Relaxed crystal structures

Mg16Ag24Ga8F (P2/m), no spin, relaxed in r2SCAN:
{"group": "P2/m", "cell": {"a": 9.096, "b": 13.69, "c": 7.219, "beta": 108.58}, "sites": [["F", "1a", 0, 0, 0], ["Mg", "2m", 0.2414, 0, 0.0029], ["Mg", "2n", 0.2495, 0.5, 0.0063], ["Mg", "4o", 0.2682, 0.2542, -0.0012], ["Mg", "2m", 0.9173, 0, 0.67], ["Mg", "2m", 0.4173, 0, 0.6617], ["Mg", "2n", 0.9142, 0.5, 0.6667], ["Mg", "2n", 0.4207, 0.5, 0.6633], ["Ag", "2i", 0, 0.1743, 0], ["Ag", "2i", 0, 0.3799, 0], ["Ag", "2j", 0.5, 0.1137, 0], ["Ag", "2j", 0.5, 0.3848, 0], ["Ag", "4o", 0.8363, 0.1288, 0.336], ["Ag", "4o", 0.3309, 0.1343, 0.3418], ["Ag", "4o", 0.8298, 0.3756, 0.3362], ["Ag", "4o", 0.3382, 0.3648, 0.3471], ["Ga", "4o", 0.9189, 0.2568, 0.6572], ["Ga", "4o", 0.4205, 0.2477, 0.6875]]}

Mg36C (P-3m1), no spin, relaxed in r2SCAN:
{"group": "P-3m1", "cell": {"a": 9.544, "c": 10.357}, "sites": [["C", "1a", 0, 0, 0], ["Mg", "6i", 0.1081, 0.8919, 0.122], ["Mg", "6i", 0.4447, 0.5553, 0.1225], ["Mg", "6i", 0.7753, 0.2247, 0.13], ["Mg", "6i", 0.1117, 0.8883, 0.623], ["Mg", "6i", 0.4444, 0.5556, 0.6228], ["Mg", "6i", 0.7783, 0.2217, 0.628]]}

Mg2Ag3Ga (P2/m), relaxed in BEEF-vdW:
{"group": "P2/m", "cell": {"a": 4.804, "b": 6.496, "c": 7.545, "beta": 106.47}, "sites": [["Mg", "1a", 0, 0, 0], ["Mg", "1b", 0, 0.5, 0], ["Mg", "2m", 0.3383, 0, 0.67], ["Ag", "2j", 0.5, 0.2485, 0], ["Ag", "4o", 0.1646, 0.2528, 0.3388], ["Ga", "2n", 0.3427, 0.5, 0.6769]]}

Mg16Ag23Zn8 (P2), no spin, relaxed in r2SCAN:
{"group": "P2", "cell": {"a": 9.158, "b": 12.904, "c": 7.257, "beta": 108.28}, "sites": [["Mg", "2e", 0.2475, 0.0017, -0.0015], ["Mg", "2e", 0.2328, 0.2425, -0.0024], ["Mg", "2e", 0.2523, 0.4992, -0.0003], ["Mg", "2e", 0.2503, 0.7509, -0.0017], ["Mg", "2e", 0.9213, 0.0077, 0.6878], ["Mg", "2e", 0.4179, 0, 0.6712], ["Mg", "2e", 0.9172, 0.5007, 0.667], ["Mg", "2e", 0.417, 0.4974, 0.6701], ["Ag", "1a", 0, 0.3781, 0], ["Ag", "1a", 0, 0.6266, 0], ["Ag", "1a", 0, 0.8703, 0], ["Ag", "1c", 0.5, 0.1298, 0], ["Ag", "1c", 0.5, 0.3666, 0], ["Ag", "1c", 0.5, 0.6277, 0], ["Ag", "1c", 0.5, 0.8742, 0], ["Ag", "2e", 0.8366, 0.1326, 0.3536], ["Ag", "2e", 0.8395, 0.3633, 0.3466], ["Ag", "2e", 0.8343, 0.6344, 0.3451], ["Ag", "2e", 0.8408, 0.8717, 0.3511], ["Ag", "2e", 0.3398, 0.1328, 0.3482], ["Ag", "2e", 0.3328, 0.365, 0.3421], ["Ag", "2e", 0.3384, 0.6339, 0.3469], ["Ag", "2e", 0.3331, 0.8685, 0.3447], ["Zn", "2e", 0.923, 0.2449, 0.6952], ["Zn", "2e", 0.9209, 0.7493, 0.6789], ["Zn", "2e", 0.4198, 0.2504, 0.6781], ["Zn", "2e", 0.4195, 0.7529, 0.68]]}

Mg2Ag3Zn (Cmmm), no spin, relaxed in r2SCAN:
{"group": "Cmmm", "cell": {"a": 4.592, "b": 13.814, "c": 6.477}, "sites": [["Mg", "2a", 0, 0, 0], ["Mg", "2d", 0, 0, 0.5], ["Mg", "4i", 0, 0.3351, 0], ["Ag", "4l", 0, 0.5, 0.2543], ["Ag", "8n", 0, 0.1734, 0.2669], ["Zn", "4j", 0, 0.3405, 0.5]]}
